Relaxed surfaces of NiNb2O6 (Pbcn)

Miller indices refer to the conventional cell with roughly a = 14.1 Å, b = 5.7 Å, c = 5.0 Å. A slab's termination, or an adsorbate's site, needn't be the most stable one. Unless it was free, the lattice is the bulk crystal's, which may come from another functional.

A (010) slab (16 Nb, 8 Ni and 48 O atoms, net moment 16 μB), relaxed in r2SCAN+U:
72
Lattice="5.0209 0 0 0 14.0849 0 0 0 24.961" pbc="T T F"
O 2.046 5.244 6.759
O 0.464 8.84 6.759
O 2.808 1.092 7.44
O 4.626 3.43 7.38
O 2.905 10.655 7.38
O 4.723 12.993 7.44
Ni 1.255 0 7.85
Nb 1.036 4.585 7.981
Nb 1.474 9.5 7.981
Nb 3.729 2.175 8.517
Nb 3.802 11.91 8.517
O 0.334 6.018 8.945
Ni 3.766 7.042 8.929
O 2.176 8.067 8.945
O 0.37 1.301 9.037
O 2.188 3.402 8.995
O 0.323 10.683 8.995
O 2.141 12.784 9.037
O 2.895 1.3 10.259
O 4.696 3.469 10.28
O 2.913 5.882 10.294
O 4.619 8.203 10.294
O 2.835 10.616 10.28
O 4.637 12.785 10.259
Ni 1.255 7.042 10.482
Nb 1.288 2.211 10.685
Nb 1.223 11.874 10.685
Nb 3.814 4.77 11.437
Nb 3.717 9.315 11.437
Ni 3.766 0 11.602
O 0.43 1.107 11.834
O 2.144 3.583 11.809
O 0.366 10.502 11.809
O 2.081 12.978 11.834
O 0.385 5.706 11.87
O 2.125 8.379 11.87
O 2.94 1.107 13.127
O 2.896 5.706 13.091
O 4.636 8.379 13.091
O 4.591 12.978 13.127
O 4.655 3.583 13.152
O 2.876 10.502 13.152
Ni 1.255 0 13.359
Nb 1.304 4.77 13.524
Nb 1.207 9.315 13.524
Nb 3.798 2.211 14.276
Nb 3.733 11.874 14.276
Ni 3.766 7.042 14.479
O 0.384 1.3 14.702
O 2.186 3.469 14.681
O 0.402 5.882 14.667
O 2.108 8.203 14.667
O 0.324 10.616 14.681
O 2.126 12.785 14.702
O 2.88 1.301 15.924
O 4.651 12.784 15.924
O 4.698 3.402 15.966
O 2.845 6.018 16.016
Ni 1.255 7.042 16.032
O 4.687 8.067 16.016
O 2.833 10.683 15.966
Nb 1.218 2.175 16.444
Nb 1.292 11.91 16.444
Nb 3.547 4.585 16.98
Nb 3.985 9.5 16.98
Ni 3.766 0 17.111
O 0.298 1.092 17.521
O 2.213 12.993 17.521
O 2.115 3.43 17.581
O 0.395 10.655 17.581
O 4.557 5.244 18.202
O 2.975 8.84 18.202

A (211) slab (32 Nb, 16 Ni and 96 O atoms, net moment 32 μB), relaxed in r2SCAN+U:
144
Lattice="7.597 0 0 -0.9603 15.9742 0 0 0 29.1361" pbc="T T F"
O 3.208 10.163 7.404
O 3.609 7.342 7.801
O 0.479 9.337 7.851
O 2.623 4.944 7.993
Nb 2.4 8.751 8.205
Ni 4.559 11.155 8.335
O -0.211 4.29 8.378
O 0.9 7.051 8.627
O 0.389 1.526 8.904
Nb 4.182 5.729 8.877
Nb 6.864 8.43 8.951
O 6.039 12.204 8.996
Nb 1.117 5.204 9.099
O 5.403 9.555 9.09
Ni 6.451 2.783 9.249
O 4.77 3.984 9.23
O 5.87 6.748 9.225
O 5.875 15.073 9.164
O 5.109 1.304 9.583
O 3.064 14.405 9.647
O 3.514 11.673 9.911
Nb 0.857 0.167 9.969
Ni 3.523 2.498 9.981
O 2.623 9.1 9.991
Nb 4.465 15.563 10.233
O 3.139 6.149 10.342
O 0.475 13.971 10.261
O 1.887 3.742 10.366
Nb 2.233 12.862 10.51
O 2.522 0.854 10.553
O 0.822 11.507 10.636
Nb 6.634 12.584 10.618
O -0.205 8.529 10.749
Ni 4.317 9.938 10.86
O 0.34 5.749 11.035
O 7.243 0.394 11.345
O 6.911 3.294 11.263
O 5.246 13.731 11.435
Ni 1.368 9.657 11.515
O 4.811 7.995 11.618
Nb 6.584 6.908 11.694
O 5.923 11.041 11.675
O 4.148 2.691 11.865
O 5.27 5.478 11.963
Nb 1.147 3.881 12.128
Nb 3.402 6.826 12.228
O 3.752 15.707 12.159
O 2.548 13.224 12.309
O 3.043 10.397 12.392
Ni 3.149 1.016 12.515
O 1.967 7.89 12.476
Nb 5.562 3.589 12.553
O 1.492 2.232 12.768
O 2.539 5.06 12.83
O -0.152 12.742 13
O 0.894 15.508 13.011
Ni 0.186 0.724 13.24
Nb 4.436 14.228 13.236
O 0.375 9.907 13.291
O 6.941 7.341 13.398
O 6.191 1.997 13.634
O -0.191 4.441 13.586
Nb 6.557 11.006 13.605
O 4.683 12.273 13.825
Nb 1.204 13.888 13.754
O 5.859 15.063 13.974
O 4.037 6.765 14.081
O 5.177 9.734 14.093
Nb 3.399 10.81 14.127
Ni 1.01 8.169 14.239
O 4.676 4.02 14.383
O 3.031 14.463 14.537
O 3.606 1.511 14.599
O 1.96 11.954 14.754
Ni 5.627 7.805 14.897
Nb 3.237 5.164 15.009
O 1.46 6.241 15.043
O 2.6 9.209 15.055
O 0.777 0.911 15.162
O 1.954 3.701 15.311
Nb 5.433 2.086 15.382
Nb 0.08 4.968 15.531
O 6.828 11.533 15.55
O 0.445 13.977 15.502
O -0.304 8.633 15.738
O 6.261 6.067 15.845
Nb 2.201 1.746 15.9
Ni 6.451 15.25 15.897
O 5.742 0.466 16.125
O 6.789 3.232 16.136
O 4.097 10.915 16.307
O 5.144 13.742 16.368
Nb 1.075 12.386 16.583
Ni 3.488 14.958 16.621
O 3.594 5.577 16.745
O 4.67 8.084 16.66
O 4.089 2.75 16.827
Nb 3.234 9.148 16.908
O 2.885 0.268 16.978
Nb 5.49 12.093 17.008
O 1.367 10.496 17.173
O 2.489 13.284 17.271
Nb 0.053 9.066 17.442
O 0.714 4.934 17.461
O 1.826 7.979 17.518
Ni 5.268 6.317 17.621
O 1.391 2.243 17.701
O -0.607 15.58 17.792
O -0.274 12.68 17.873
O 6.297 10.225 18.102
Ni 2.32 6.037 18.277
O 6.842 7.445 18.387
Nb 0.003 3.39 18.518
O 5.814 4.467 18.5
Nb 4.404 3.112 18.626
O 4.115 15.12 18.583
O 3.498 9.826 18.794
O 4.75 12.232 18.77
Nb 2.172 0.411 18.904
O 6.162 2.003 18.875
O 4.013 6.875 19.145
O 3.122 4.301 19.225
Ni 3.114 13.476 19.155
Nb 5.779 15.807 19.168
O 3.572 1.569 19.489
O 1.527 14.67 19.554
O 0.767 9.226 19.911
O 1.866 11.99 19.906
Ni 0.186 13.191 19.887
O 0.762 0.901 19.972
O 1.234 6.419 20.047
Nb 5.52 10.77 20.037
O 0.598 3.771 20.141
Nb -0.228 7.544 20.186
O 6.248 14.448 20.232
Nb 2.454 10.245 20.259
O 5.737 8.923 20.509
Ni 2.077 4.819 20.801
O 6.848 11.684 20.758
Nb 4.236 7.223 20.931
O 4.014 11.031 21.144
O 6.157 6.637 21.286
O 3.028 8.632 21.335
O 3.428 5.811 21.732

A (011) slab (24 Nb, 12 Ni and 72 O atoms, net moment 24 μB), relaxed in r2SCAN+U:
108
Lattice="7.597 0 0 0 14.0849 0 0 0 27.7532" pbc="T T F"
O 6.333 1.324 7.458
Ni 0.084 0.016 7.809
O 1.535 12.823 7.907
O 3.566 1.82 8.312
O 3.816 11.145 8.425
O 6.472 12.79 8.576
Nb 5.505 2.156 8.838
O 6.668 3.582 9.131
O 0.939 5.821 9.206
Nb 2.153 11.828 9.238
O 0.915 1.017 9.29
O 0.866 10.395 9.376
Nb 5.171 11.957 9.468
Nb 2.362 2.103 9.731
Ni 2.347 6.995 9.688
O 3.805 8.222 9.777
O 4.018 3.47 10.024
O 3.778 13.119 9.961
O 5.806 10.293 10.216
O 5.784 1.04 10.288
Nb 7.587 4.88 10.417
O 5.745 5.696 10.352
O 1.379 3.431 10.748
Ni 7.479 0.051 10.76
Nb 0.018 9.401 10.837
O 1.305 8.119 10.896
O 1.361 12.709 10.872
O 3.014 5.938 11.201
Nb 4.344 9.116 11.219
O 3.114 10.727 11.166
O 2.892 1.294 11.33
Nb 4.457 4.786 11.287
Ni 4.485 0.068 11.528
O 6.079 12.756 11.546
O 6.165 8.283 11.573
O 6.113 3.572 11.931
O 0.259 5.85 12.013
O 0.296 10.589 12.217
O 0.306 1.363 12.287
Ni 1.925 6.933 12.542
Nb 2.144 11.903 12.525
O 3.543 8.339 12.724
Nb 2.031 2.325 12.878
O 3.441 3.614 12.86
O 3.501 13.02 12.895
O 5.114 1.05 13.148
O 4.996 5.731 13.148
O 5.159 10.455 13.059
Nb 6.454 2.279 13.224
Ni 6.62 6.995 13.157
Nb 6.466 11.861 13.199
O 0.694 12.742 13.539
O 0.668 8.155 13.603
O 0.706 3.445 13.798
O 2.393 10.487 13.955
O 2.432 1.112 14.15
O 2.406 5.7 14.215
Nb 4.242 9.322 14.529
Nb 4.231 4.818 14.555
O 5.583 8.092 14.606
O 5.701 12.773 14.605
Ni 4.077 14.037 14.596
O 5.537 3.413 14.694
O 7.196 5.978 14.858
Nb 1.069 9.368 14.875
O 7.256 10.656 14.894
O 7.154 1.297 15.029
Nb 0.956 4.861 15.228
Ni 1.175 13.975 15.211
O 2.804 3.546 15.536
O 2.794 8.405 15.467
O 2.841 12.893 15.74
O 4.584 10.615 15.822
O 4.531 1.241 16.18
O 4.618 5.713 16.208
Ni 6.211 7.111 16.225
O 0.207 8.336 16.423
Nb 6.353 2.074 16.534
Nb 6.24 11.828 16.466
O 7.582 3.684 16.587
O 0.085 12.98 16.553
O 1.795 1.076 16.857
Nb 3.082 2.358 16.916
O 1.739 5.667 16.882
Ni 3.217 7.094 16.993
O 1.72 10.473 17.005
Nb 3.11 11.922 17.336
O 4.951 12.739 17.401
O 4.89 3.25 17.538
O 4.912 8.082 17.465
O 6.679 10.512 17.729
O 6.918 6.077 17.792
O 6.892 1.18 17.976
Nb 0.737 9.146 18.022
Ni 0.752 14.037 18.065
Nb 5.525 4.914 18.285
O 2.234 3.352 18.377
Nb 0.947 4.786 18.515
O 2.185 8.059 18.463
O 2.161 12.863 18.547
O 4.029 10.625 18.622
Nb 5.191 9.198 18.915
O 4.225 5.747 19.177
O 6.88 4.103 19.328
O 7.13 8.862 19.441
O 1.565 5.781 19.846
Ni 3.016 7.058 19.944
O 4.363 8.367 20.295

A (310) slab (24 Nb, 12 Ni and 72 O atoms, net moment 24 μB), relaxed in r2SCAN+U:
108
Lattice="5.0209 0 0 0 22.1568 0 0 0 26.7285" pbc="T T F"
O 3.195 2.044 7.202
O 4.336 13.122 7.202
O 0.389 3.176 8.604
O 0.127 10.529 8.608
O 2.121 14.254 8.604
O 2.384 21.607 8.608
Nb 3.762 2.209 8.786
Nb 3.769 13.287 8.786
O 4.497 7.742 9.181
O 3.034 18.82 9.181
O 4.698 0.44 9.261
O 2.944 4.137 9.278
O 2.833 11.518 9.261
O 4.587 15.215 9.278
Ni 3.82 5.889 9.447
Ni 3.711 16.967 9.447
Nb 3.907 9.498 9.472
Nb 3.624 20.576 9.472
O 2.025 9.188 9.963
O 0.486 20.267 9.963
O 2.147 1.746 10.063
O 0.579 5.528 10.117
O 0.363 12.825 10.063
O 1.931 16.606 10.117
Nb 1.263 3.805 10.19
Nb 1.247 14.883 10.19
Nb 1.246 0.049 10.319
Nb 1.264 11.128 10.319
Ni 1.185 7.418 10.412
Ni 1.325 18.496 10.412
O 2.924 6.558 11.043
O 4.607 17.637 11.043
O 4.685 2.857 11.059
O 4.635 10.041 11.093
O 2.846 13.935 11.059
O 2.896 21.12 11.093
O 0.472 0.133 11.989
O 2.103 3.828 12.044
O 2.039 11.211 11.989
O 0.408 14.907 12.044
O 0.355 7.556 12.227
O 2.156 18.634 12.227
Nb 3.738 2.813 12.702
Nb 3.738 6.695 12.706
Nb 3.793 13.891 12.702
Nb 3.793 17.774 12.706
O 2.956 1.185 12.858
O 4.597 4.954 12.945
Ni 3.728 10.401 12.909
O 4.576 12.263 12.858
O 2.934 16.032 12.945
Ni 3.804 21.479 12.909
O 2.856 8.511 12.996
O 4.675 19.589 12.996
O 0.346 2.568 13.733
O 2.165 13.646 13.733
Ni 1.217 0.678 13.82
O 2.086 6.125 13.783
Ni 1.293 11.756 13.82
O 0.424 17.203 13.783
O 0.445 9.893 13.871
O 2.065 20.972 13.871
Nb 1.227 4.383 14.023
Nb 1.228 8.265 14.026
Nb 1.283 15.462 14.023
Nb 1.283 19.344 14.026
O 2.865 3.523 14.501
O 4.666 14.601 14.501
O 4.613 7.25 14.684
O 2.982 10.946 14.739
O 2.918 18.329 14.684
O 4.549 22.024 14.739
O 2.125 1.037 15.636
O 0.385 12.116 15.636
O 0.414 4.52 15.685
O 2.175 8.222 15.669
O 2.097 15.598 15.685
O 0.336 19.3 15.669
Ni 3.696 3.661 16.317
Ni 3.836 14.739 16.317
Nb 3.756 11.029 16.41
Nb 3.775 22.108 16.41
Nb 3.774 7.273 16.539
Nb 3.757 18.352 16.539
O 3.09 5.551 16.612
O 4.442 16.629 16.612
O 4.658 9.332 16.665
O 2.874 20.411 16.665
O 4.535 1.89 16.766
O 2.996 12.968 16.766
Nb 1.397 1.58 17.257
Ni 1.31 5.19 17.282
Nb 1.114 12.659 17.257
Ni 1.201 16.268 17.282
O 1.986 3.337 17.548
O 0.433 6.941 17.451
O 2.188 10.639 17.467
O 0.524 14.415 17.548
O 2.077 18.02 17.451
O 0.323 21.717 17.467
Nb 1.252 8.87 17.943
Nb 1.259 19.948 17.943
O 2.637 0.55 18.121
O 2.9 7.902 18.124
O 4.894 11.628 18.121
O 4.631 18.981 18.124
O 0.685 9.035 19.527
O 1.825 20.113 19.527
